Relaxed structures from a DFT study of interstitial C near the interface of SiO2 on 4H-SiC(1-100)

They can include metastable forms and reference structures, such as a clean host or a free molecule. Learned potentials proposed many of the starting structures, and made any amorphous part.

A periodic cell (C81H4O69Si112), relaxed in r2SCAN:
266
Lattice="12.3112 0 0 0 10.0772 0 -0.1149 0.7693 25.09" pbc="T T T"
C 4.607 7.201 0.143
Si 7.624 5.172 0.175
Si 4.533 5.287 0.166
C 7.759 7.078 0.187
C 1.492 7.192 0.228
H 3.04 10.042 0.166
Si 10.75 5.152 0.339
Si 1.482 5.302 0.304
C 10.741 7.045 0.359
C 6.078 4.585 1.046
Si 6.165 7.781 1.041
Si 6.098 2.701 1.132
Si 12.296 2.661 1.149
Si 3.031 2.791 1.117
C 9.153 4.55 1.118
Si 3.059 7.772 1.117
Si 9.185 2.706 1.218
C 12.302 4.546 1.163
C 3.038 4.685 1.175
Si 9.209 7.768 1.181
Si 12.281 7.77 1.168
C 3.045 9.641 1.189
C 12.234 9.648 1.183
C 6.169 9.665 1.152
C 9.191 9.663 1.169
Si 1.5 0.204 2.031
Si 4.595 0.213 2.015
C 1.529 2.097 2.022
C 4.554 2.111 2
Si 7.665 0.199 2.084
Si 10.722 0.197 2.085
C 7.634 2.096 2.065
C 10.743 2.091 2.063
C 6.151 7.127 2.84
Si 6.113 5.227 2.867
Si 9.178 5.222 2.905
Si 12.282 5.21 2.936
Si 3.048 5.26 2.937
C 3.056 7.148 2.904
C 9.197 7.118 2.929
C 12.281 7.112 2.925
Si 1.514 2.716 3.807
Si 4.572 2.719 3.793
Si 7.651 2.717 3.827
Si 10.741 2.713 3.825
C 1.512 4.604 3.827
C 4.588 4.609 3.796
C 7.645 4.606 3.799
C 10.726 4.599 3.803
Si 7.66 7.746 3.806
Si 10.736 7.742 3.808
Si 1.511 7.756 3.802
Si 4.608 7.762 3.766
C 1.499 9.644 3.811
C 7.666 9.635 3.844
C 10.732 9.632 3.842
C 4.596 9.651 3.798
Si 3.046 0.195 4.691
Si 6.121 0.197 4.708
Si 9.202 0.193 4.73
Si 12.278 0.195 4.71
C 3.045 2.089 4.692
C 6.111 2.092 4.693
C 9.2 2.092 4.716
C 12.281 2.09 4.7
C 4.606 7.132 5.548
Si 1.506 5.232 5.601
Si 4.59 5.235 5.572
Si 7.657 5.238 5.585
Si 10.733 5.233 5.581
C 1.505 7.129 5.579
C 7.661 7.131 5.59
C 10.721 7.123 5.567
Si 12.249 7.75 6.437
Si 3.065 7.751 6.437
Si 3.042 2.709 6.466
Si 6.12 2.716 6.464
Si 9.207 2.721 6.492
Si 12.276 2.711 6.475
C 3.055 4.6 6.479
C 6.118 4.605 6.468
C 9.205 4.61 6.482
C 12.268 4.598 6.479
Si 6.125 7.756 6.478
Si 9.204 7.756 6.484
C 3.044 9.637 6.472
C 6.125 9.644 6.486
C 9.209 9.646 6.503
C 12.272 9.638 6.485
C 1.496 2.065 7.347
C 4.583 2.087 7.338
C 7.661 2.097 7.359
C 10.75 2.105 7.399
Si 1.5 10.259 7.371
Si 4.58 10.266 7.364
Si 7.667 10.28 7.375
Si 10.748 10.282 7.396
Si 6.118 5.24 8.241
C 3.064 7.126 8.205
C 12.212 7.116 8.186
Si 3.055 5.228 8.268
Si 9.212 5.25 8.265
Si 12.262 5.222 8.263
C 6.127 7.133 8.26
C 9.209 7.143 8.271
Si 1.448 7.737 8.97
Si 1.488 2.665 9.117
Si 4.585 2.713 9.097
Si 7.661 2.729 9.128
C 1.498 4.529 9.097
C 7.659 4.617 9.102
Si 7.673 7.771 9.148
C 4.588 9.621 9.138
Si 10.755 2.738 9.192
C 4.603 4.611 9.181
C 10.736 4.634 9.218
Si 4.588 7.739 9.167
Si 10.74 7.774 9.181
C 1.482 9.616 9.178
C 7.677 9.657 9.152
C 10.751 9.659 9.181
C 3.049 2.034 9.944
C 6.107 2.089 9.975
C 9.197 2.111 10.028
Si 3.058 10.196 10.048
Si 6.125 10.281 10.006
C -0.017 2.11 10.12
Si -0.046 10.286 10.114
Si 9.213 10.305 10.057
C 1.706 6.888 10.525
Si 7.671 5.266 10.848
Si 1.615 5.118 10.863
C 7.71 7.165 10.933
Si 4.667 5.239 11.005
Si 10.773 5.307 11.03
C 4.677 7.136 10.977
C 10.765 7.212 11.012
Si 3.061 2.693 11.648
Si 6.079 2.703 11.731
Si 9.212 2.743 11.794
C 3.101 4.571 11.817
C 9.153 4.617 11.777
C 1.538 7.428 11.771
Si 6.217 7.824 11.836
C 6.152 9.699 11.777
Si -0.006 2.792 11.94
C 6.234 4.574 11.864
C 0.027 4.69 11.912
Si 9.193 7.861 11.881
C 3.096 9.583 11.871
C 9.225 9.745 11.857
C 12.229 9.766 11.96
Si 3.305 7.693 12.119
Si 12.137 7.941 12.079
C 4.537 2.1 12.634
C 7.618 2.152 12.643
C 1.616 2.078 12.676
C 10.72 2.192 12.749
Si 1.565 10.261 12.735
Si 4.628 10.304 12.693
Si 7.656 10.363 12.689
Si 10.721 10.417 12.849
O 8.716 4.985 13.154
Si 7.173 4.485 13.531
Si 3.082 5.34 13.531
O 3.746 6.832 13.461
O 11.928 7.098 13.479
O 6.436 7.516 13.457
O 9.006 7.607 13.515
Si 0.091 5.532 13.626
H 10.637 2.636 13.749
O 7.33 2.872 13.896
O 2.11 2.564 13.979
H 4.68 9.827 14.092
Si 3.761 2.747 14.176
O 1.609 5.444 14.178
O 7.625 9.751 14.206
Si 7.684 8.119 14.346
O 1.717 9.735 14.26
O 4.006 4.35 14.434
O 10.808 9.923 14.417
O 11.455 4.925 14.786
O 6.651 5.151 14.872
O 4.171 2.014 15.532
Si 1.747 9.017 15.707
O 2.775 7.758 15.767
O 7.642 7.812 15.933
Si 11.172 9.425 15.924
O 0.221 8.534 15.971
Si 11.333 4.621 16.367
Si 6.099 5.157 16.389
O 10.998 3.043 16.499
O 5.061 6.403 16.479
O 9.942 8.652 16.589
Si 3.976 7.526 16.848
O 2.269 10.108 16.796
O 11.497 0.572 16.91
Si 4.195 2.816 16.944
O 5.484 3.765 16.942
O 10.107 5.424 17.036
O 2.953 3.837 17.124
O 0.436 4.893 17.15
O 4.615 9.024 17.12
Si 8.501 8.335 17.244
O 7.404 5.257 17.293
Si 11.692 2.01 17.529
O 0.936 2.395 17.743
Si 3.585 10.147 17.759
Si 1.525 3.902 17.858
O 4.182 1.565 17.982
Si 8.805 5.513 18.002
O 7.774 9.624 17.963
O 3.235 7.098 18.23
O 8.692 7.123 18.34
O 11.036 2.168 18.987
O 8.922 4.353 19.15
O 3.178 9.585 19.226
O 1.787 4.321 19.392
Si 8.025 10.202 19.494
Si 3.331 8.002 19.575
O 9.603 9.797 19.606
O 7.899 1.785 19.775
O 4.822 7.764 20.14
Si 8.567 3.244 20.319
O 11.699 8.159 20.34
O 2.09 7.583 20.495
O 7.018 9.318 20.468
Si 11.277 2.163 20.586
Si 10.675 9.373 20.737
Si 1.196 4.338 20.894
O 9.891 2.784 21.142
O 0.195 3.081 21.078
O 0.374 5.733 21.076
Si 0.605 7.339 21.077
Si 6.113 8.069 21.061
O 11.536 10.713 21.07
O 6.938 6.679 21.232
O 7.773 4.182 21.42
O 2.447 4.151 21.94
O 9.662 8.972 21.923
Si 7.799 5.645 22.152
O 9.242 6.421 22.342
O 5.489 8.347 22.52
O 0.605 7.908 22.577
Si 9.367 7.892 23.053
O 2.933 8.971 23.102
Si 2.75 4.514 23.486
Si 1.404 8.802 23.638
Si 4.471 8.936 23.603
O 4.101 5.425 23.746
O 7.308 5.469 23.702
O 0.77 10.317 23.679
O 4.961 10.502 23.731
O 7.643 0.906 23.849
O 10.492 0.88 23.88
O 1.463 5.429 23.896
O 7.988 8.244 23.882
H 10.693 5.5 24.02
O 10.642 8.136 24.032
Si 6.168 1.126 24.547
Si 11.981 1.048 24.555
Si 9.066 1.215 24.591
O 2.863 3.266 24.561
O 5.959 2.736 24.741
O -0.095 2.668 24.757
O 9.074 2.837 24.806

A periodic cell (C81H4O69Si112), relaxed in r2SCAN:
266
Lattice="12.3112 0 0 0 10.0772 0 -0.1149 0.7693 25.09" pbc="T T T"
C 4.62 7.202 0.146
Si 7.635 5.172 0.18
Si 4.545 5.289 0.17
C 7.771 7.077 0.197
C 1.504 7.193 0.233
H 3.048 10.043 0.168
Si 10.764 5.153 0.344
Si 1.494 5.303 0.308
C 10.754 7.046 0.363
C 6.089 4.586 1.049
Si 6.177 7.783 1.046
Si 6.11 2.702 1.132
Si 3.042 2.793 1.122
C 9.167 4.551 1.121
Si 3.07 7.775 1.121
Si -0.003 2.663 1.154
Si 9.198 2.708 1.22
C 0.003 4.548 1.169
C 3.049 4.687 1.179
Si 9.225 7.769 1.189
Si 12.294 7.772 1.174
C 3.056 9.643 1.192
C 6.181 9.666 1.154
C 9.205 9.664 1.173
C 12.247 9.65 1.188
Si 1.512 0.207 2.036
Si 4.606 0.216 2.016
C 1.541 2.099 2.027
C 4.566 2.113 2.001
Si 7.678 0.202 2.084
Si 10.736 0.198 2.091
C 7.647 2.098 2.064
C 10.756 2.093 2.068
C 6.164 7.13 2.843
Si 6.124 5.23 2.869
Si 9.193 5.225 2.908
Si 12.294 5.214 2.942
Si 3.059 5.264 2.941
C 9.218 7.121 2.938
C 12.296 7.115 2.933
C 3.067 7.152 2.909
Si 1.524 2.72 3.811
Si 4.584 2.723 3.793
Si 7.663 2.72 3.825
Si 10.752 2.717 3.83
C 1.523 4.609 3.834
C 4.599 4.613 3.797
C 7.657 4.608 3.796
C 10.739 4.604 3.81
Si 7.677 7.75 3.805
Si 10.757 7.746 3.826
Si 1.524 7.76 3.813
Si 4.62 7.766 3.768
C 1.51 9.648 3.816
C 7.681 9.638 3.842
C 10.746 9.635 3.849
C 4.607 9.655 3.798
Si -0.021 0.198 4.718
Si 3.058 0.199 4.693
Si 6.136 0.202 4.703
Si 9.214 0.197 4.732
C -0.019 2.095 4.707
C 3.055 2.093 4.693
C 6.124 2.096 4.688
C 9.211 2.095 4.716
C 4.618 7.138 5.549
Si 1.516 5.239 5.607
Si 4.601 5.241 5.572
Si 7.669 5.243 5.581
Si 10.744 5.239 5.59
C 1.52 7.135 5.595
C 7.681 7.135 5.583
C 10.751 7.129 5.596
Si 3.081 7.756 6.449
Si -0.028 2.719 6.481
Si 3.053 2.715 6.466
Si 6.132 2.722 6.457
Si 9.215 2.724 6.492
C 3.063 4.605 6.48
C 6.13 4.609 6.461
C 9.213 4.613 6.481
C 12.277 4.609 6.491
Si -0.031 7.756 6.483
Si 6.145 7.762 6.464
Si 9.218 7.76 6.489
C -0.026 9.644 6.497
C 3.055 9.645 6.474
C 6.141 9.65 6.475
C 9.221 9.649 6.505
C 4.597 2.095 7.327
C 1.504 2.083 7.354
C 7.67 2.1 7.356
C 10.756 2.107 7.399
Si 1.511 10.268 7.378
Si 4.598 10.275 7.353
Si 7.678 10.284 7.373
Si 10.757 10.283 7.401
Si 6.129 5.249 8.23
C 3.094 7.128 8.214
C 6.156 7.139 8.232
Si 3.073 5.235 8.262
Si 12.265 5.24 8.273
Si 9.214 5.252 8.262
C 9.225 7.144 8.273
C 12.268 7.134 8.268
Si 1.495 2.694 9.122
Si 4.598 2.728 9.082
Si 7.663 2.733 9.125
C 1.501 4.583 9.12
C 7.661 4.621 9.099
Si 1.542 7.742 9.053
Si 4.635 7.749 9.147
Si 7.681 7.773 9.145
C 4.605 9.634 9.116
C 7.685 9.659 9.148
Si 10.756 2.733 9.191
C 4.616 4.618 9.168
C 10.734 4.632 9.213
Si 10.744 7.777 9.2
C 1.501 9.625 9.176
C 10.754 9.659 9.188
C 3.059 2.062 9.913
C 6.111 2.097 9.969
C 9.197 2.11 10.026
Si 3.077 10.237 10.015
Si 6.131 10.288 9.999
C -0.012 2.105 10.115
Si -0.038 10.265 10.116
Si 9.213 10.305 10.06
C 1.825 7.052 10.726
Si 7.647 5.268 10.846
Si 1.521 5.185 10.88
C 4.739 7.148 10.925
C 7.683 7.165 10.927
Si 4.663 5.264 10.989
Si 10.715 5.293 11.021
C 10.667 7.185 11.014
Si 3.041 2.71 11.616
Si 6.062 2.709 11.725
Si 9.195 2.729 11.795
C 3.047 4.594 11.756
C 9.12 4.599 11.777
Si 3.194 7.726 11.846
Si 6.192 7.83 11.828
C 3.102 9.618 11.787
C 6.145 9.708 11.768
Si -0.015 2.788 11.922
C 6.212 4.578 11.864
C -0.031 4.707 11.912
C 1.323 7.541 11.939
Si 9.121 7.858 11.874
C 9.21 9.743 11.861
C 12.226 9.686 11.963
Si 11.916 7.837 12.197
C 1.599 2.071 12.642
C 4.512 2.122 12.615
C 7.6 2.151 12.643
C 10.718 2.173 12.733
Si 1.579 10.226 12.707
Si 4.602 10.312 12.658
Si 7.634 10.366 12.693
Si 10.716 10.396 12.848
O 8.701 4.986 13.151
O 3.586 6.877 13.242
Si 7.156 4.486 13.527
Si 3.018 5.379 13.46
O 6.378 7.524 13.46
O 8.939 7.611 13.505
O 11.649 7.01 13.592
H 10.652 2.601 13.741
Si -0.009 5.498 13.651
O 2.078 2.584 13.939
O 7.317 2.875 13.895
Si 3.726 2.788 14.144
O 1.539 5.517 14.109
H 4.639 9.841 14.058
O 7.588 9.757 14.211
Si 7.628 8.124 14.347
O 1.764 9.781 14.252
O 3.939 4.405 14.387
O 10.805 9.922 14.421
O 11.45 4.761 14.8
O 6.637 5.15 14.87
O 4.138 2.055 15.5
O 2.812 7.754 15.724
Si 1.778 9.011 15.669
O 7.624 7.812 15.935
O 0.249 8.517 15.912
Si 11.189 9.392 15.916
Si 11.307 4.541 16.391
Si 6.096 5.154 16.39
O 5.07 6.405 16.483
O 10.96 2.973 16.56
O 9.957 8.606 16.566
Si 3.986 7.53 16.835
O 2.275 10.079 16.794
Si 4.177 2.823 16.926
O 5.467 3.767 16.932
O 11.515 10.586 16.941
O 10.089 5.385 17.018
O 2.935 3.84 17.127
O 4.629 9.024 17.115
O 0.405 4.845 17.168
Si 8.512 8.318 17.233
O 7.397 5.236 17.3
Si 11.7 1.949 17.563
O 0.944 2.355 17.745
Si 3.592 10.141 17.751
Si 1.511 3.87 17.869
O 4.178 1.565 17.953
Si 8.802 5.492 18.001
O 7.806 9.615 17.958
O 3.227 7.112 18.213
O 8.7 7.104 18.329
O 11.067 2.119 19.026
O 8.93 4.337 19.155
O 3.198 9.588 19.226
O 1.773 4.288 19.403
Si 8.042 10.189 19.492
Si 3.338 8.001 19.567
O 9.62 9.787 19.615
O 7.913 1.772 19.778
O 4.828 7.747 20.133
Si 8.575 3.232 20.327
O 11.706 8.148 20.351
O 2.098 7.582 20.489
O 7.026 9.303 20.456
Si 11.287 2.143 20.625
Si 10.682 9.361 20.754
Si 1.199 4.324 20.911
O 0.198 3.07 21.118
O 0.388 5.727 21.086
Si 0.618 7.333 21.083
Si 6.119 8.058 21.054
O 11.541 10.694 21.115
O 9.896 2.774 21.157
O 6.946 6.67 21.234
O 7.78 4.173 21.425
O 2.459 4.146 21.947
O 9.658 8.96 21.929
Si 7.805 5.637 22.157
O 9.248 6.411 22.352
O 5.494 8.346 22.512
O 0.622 7.905 22.581
Si 9.373 7.882 23.062
O 2.945 8.972 23.106
Si 2.762 4.514 23.492
Si 1.417 8.802 23.643
Si 4.485 8.935 23.603
O 7.313 5.466 23.708
O 0.784 10.317 23.685
O 4.978 10.5 23.73
O 4.112 5.425 23.751
O 7.657 0.907 23.852
O 10.506 0.879 23.885
O 1.474 5.429 23.901
O 7.997 8.241 23.892
H 10.71 5.503 24.025
O 10.651 8.133 24.035
Si 6.182 1.126 24.548
Si 11.995 1.049 24.561
Si 9.081 1.216 24.594
O 2.874 3.267 24.567
O 5.97 2.736 24.742
O -0.082 2.669 24.762
O 9.091 2.838 24.808

A periodic cell (C81H4O69Si112), relaxed in r2SCAN:
266
Lattice="12.3112 0 0 0 10.0772 0 -0.1149 0.7693 25.09" pbc="T T T"
C 4.602 7.195 0.146
Si 7.623 5.168 0.175
Si 4.529 5.282 0.167
C 7.756 7.074 0.183
C 1.488 7.187 0.228
H 3.037 10.035 0.168
Si 10.748 5.147 0.341
Si 1.479 5.296 0.306
C 10.738 7.04 0.361
C 6.075 4.58 1.046
Si 6.159 7.776 1.043
Si 6.094 2.696 1.134
Si 3.027 2.786 1.119
C 9.15 4.544 1.12
Si 3.054 7.767 1.12
Si 9.181 2.701 1.219
Si 12.294 2.656 1.151
C 12.299 4.541 1.166
C 3.035 4.68 1.179
Si 9.204 7.763 1.178
Si 12.278 7.764 1.169
C 3.042 9.635 1.191
C 12.231 9.643 1.183
C 6.164 9.659 1.154
C 9.187 9.658 1.168
Si 1.496 0.2 2.032
Si 4.591 0.207 2.019
C 1.526 2.092 2.025
C 4.551 2.106 2.004
Si 7.661 0.193 2.085
Si 10.718 0.192 2.083
C 7.631 2.09 2.066
C 10.74 2.086 2.063
C 6.141 7.12 2.845
Si 6.107 5.221 2.87
Si 9.174 5.216 2.905
Si 12.28 5.205 2.939
Si 3.044 5.254 2.941
C 3.051 7.142 2.908
C 9.188 7.112 2.923
C 12.278 7.106 2.927
Si 1.511 2.711 3.811
Si 4.569 2.713 3.798
Si 7.647 2.709 3.829
Si 10.737 2.707 3.826
C 1.509 4.6 3.834
C 4.584 4.604 3.803
C 7.641 4.597 3.799
C 10.723 4.593 3.805
Si 7.652 7.739 3.804
Si 10.726 7.737 3.799
Si 1.508 7.751 3.806
Si 4.597 7.755 3.777
C 1.496 9.64 3.813
C 4.591 9.644 3.802
C 7.661 9.627 3.844
C 10.727 9.627 3.839
Si 3.044 0.188 4.695
Si 6.118 0.188 4.712
Si 9.198 0.186 4.729
Si 12.272 0.193 4.706
C 3.041 2.084 4.7
C 6.108 2.083 4.696
C 9.197 2.084 4.717
C 12.278 2.087 4.702
Si 1.503 5.227 5.609
Si 4.585 5.228 5.583
Si 7.652 5.228 5.585
Si 10.729 5.227 5.583
C 1.499 7.124 5.585
C 4.588 7.125 5.569
C 7.649 7.121 5.585
C 10.706 7.118 5.552
Si 12.231 7.747 6.416
Si 3.042 2.71 6.474
Si 6.118 2.703 6.469
Si 9.205 2.71 6.494
Si 12.272 2.711 6.479
C 3.052 4.601 6.495
C 6.116 4.592 6.47
C 9.201 4.599 6.481
C 12.266 4.595 6.488
Si 3.047 7.742 6.472
Si 6.117 7.744 6.482
Si 9.191 7.746 6.474
C 3.039 9.631 6.479
C 6.121 9.632 6.49
C 9.205 9.636 6.502
C 12.269 9.638 6.479
C 4.582 2.073 7.344
C 1.494 2.085 7.356
C 7.66 2.082 7.362
C 10.748 2.096 7.401
Si 1.498 10.279 7.357
Si 4.578 10.252 7.372
Si 7.664 10.265 7.378
Si 10.745 10.273 7.394
C 12.173 7.11 8.148
Si 6.119 5.221 8.244
Si 3.054 5.225 8.292
Si 9.208 5.234 8.264
Si 12.26 5.225 8.272
C 3.02 7.119 8.273
C 6.116 7.113 8.259
C 9.186 7.127 8.254
Si 1.378 7.771 8.943
Si 1.494 2.676 9.138
Si 4.588 2.688 9.105
Si 7.663 2.708 9.134
C 1.505 4.568 9.142
C 7.66 4.596 9.106
Si 7.662 7.749 9.15
C 4.59 9.596 9.148
C 1.48 9.651 9.143
Si 10.755 2.729 9.194
C 4.609 4.587 9.184
C 10.735 4.623 9.218
Si 4.59 7.715 9.188
Si 10.705 7.755 9.159
C 7.677 9.635 9.154
C 10.753 9.645 9.181
C 3.054 2.003 9.95
C 6.112 2.062 9.982
C 9.202 2.091 10.031
Si 6.127 10.253 10.015
C -0.017 2.117 10.124
Si 3.054 10.163 10.05
Si -0.039 10.301 10.103
Si 9.214 10.284 10.059
C 1.064 7.497 10.681
Si 1.679 5.052 10.937
Si 7.683 5.232 10.855
C 7.715 7.131 10.932
Si 4.698 5.184 11.013
Si 10.776 5.276 11.032
C 4.751 7.087 10.98
C 10.675 7.172 10.989
C 2.067 6.776 11.216
Si 3.1 2.608 11.67
Si 6.093 2.654 11.746
Si 9.224 2.71 11.802
C 3.172 4.443 11.845
C 9.166 4.581 11.784
Si 6.248 7.789 11.844
C 6.164 9.657 11.781
C 6.256 4.527 11.875
C 0.046 4.664 11.924
Si 9.173 7.835 11.883
Si 12.106 7.959 11.862
C 3.088 9.501 11.88
C 9.229 9.719 11.857
C 12.235 9.767 11.949
Si 0.01 2.766 11.959
Si 3.363 7.622 12.098
C 1.637 2.027 12.687
C 4.568 2.012 12.654
C 7.637 2.116 12.653
Si 1.57 10.211 12.744
Si 4.631 10.226 12.704
Si 7.664 10.332 12.695
C 10.731 2.164 12.761
Si 10.73 10.387 12.854
O 8.733 4.954 13.16
O -0.021 7.17 13.282
Si 7.191 4.45 13.539
Si 3.143 5.268 13.533
O 3.751 6.789 13.476
O 6.463 7.482 13.465
O 9.029 7.577 13.521
Si 0.184 5.569 13.588
H 10.637 2.606 13.762
O 7.347 2.837 13.905
O 2.143 2.499 13.992
H 4.683 9.727 14.096
Si 3.795 2.684 14.185
O 1.669 5.346 14.181
O 7.638 9.722 14.212
O 1.708 9.717 14.278
O 4.067 4.286 14.444
Si 7.706 8.092 14.356
O 10.799 9.867 14.407
O 11.483 5.148 14.785
O 6.676 5.125 14.878
O 4.2 1.972 15.554
Si 1.743 8.999 15.722
O 2.769 7.738 15.778
O 7.673 7.798 15.944
Si 11.178 9.433 15.927
O 0.213 8.523 15.997
Si 11.38 4.714 16.342
O 11.069 3.122 16.415
Si 6.114 5.142 16.392
O 5.068 6.385 16.471
O 9.951 8.692 16.635
O 11.521 0.635 16.829
Si 3.983 7.508 16.847
O 2.269 10.091 16.809
Si 4.219 2.801 16.952
O 5.513 3.745 16.954
O 2.986 3.84 17.113
O 0.484 4.95 17.136
O 10.135 5.452 17.055
O 4.618 9.009 17.117
O 7.421 5.266 17.29
Si 8.506 8.343 17.263
Si 11.709 2.068 17.467
O 0.949 2.439 17.728
Si 1.558 3.938 17.843
Si 3.592 10.135 17.762
O 4.184 1.555 17.997
Si 8.819 5.523 18.005
O 7.755 9.623 17.972
O 3.251 7.079 18.234
O 8.698 7.13 18.357
O 11.025 2.191 18.919
O 8.925 4.356 19.146
O 3.191 9.569 19.229
O 1.824 4.353 19.379
Si 8.015 10.203 19.5
Si 3.339 7.987 19.577
O 9.593 9.793 19.602
O 7.894 1.786 19.777
O 4.828 7.748 20.149
Si 8.573 3.245 20.311
O 11.701 8.155 20.33
Si 11.286 2.167 20.521
O 2.093 7.574 20.493
O 7.015 9.318 20.481
Si 10.68 9.374 20.721
Si 1.208 4.342 20.872
O 0.21 3.078 21.009
O 11.548 10.719 21.011
O 9.909 2.78 21.108
O 0.374 5.729 21.067
Si 0.606 7.335 21.07
Si 6.115 8.063 21.069
O 6.946 6.676 21.236
O 7.791 4.18 21.423
O 2.441 4.145 21.939
O 9.684 8.979 21.925
Si 7.81 5.644 22.153
O 9.25 6.426 22.341
O 5.488 8.338 22.528
O 0.603 7.903 22.571
Si 9.376 7.897 23.051
O 2.929 8.965 23.103
Si 2.744 4.509 23.486
Si 1.399 8.795 23.636
Si 4.467 8.93 23.606
O 4.095 5.42 23.748
O 7.316 5.463 23.702
O 0.764 10.311 23.675
O 4.956 10.496 23.732
O 7.637 0.903 23.849
O 10.488 0.877 23.879
O 1.458 5.423 23.897
O 7.992 8.244 23.879
H 10.691 5.496 24.023
O 10.647 8.135 24.035
Si 6.163 1.12 24.548
Si 11.977 1.043 24.554
Si 9.062 1.211 24.59
O 2.858 3.262 24.563
O 5.953 2.73 24.744
O -0.097 2.662 24.759
O 9.07 2.833 24.806
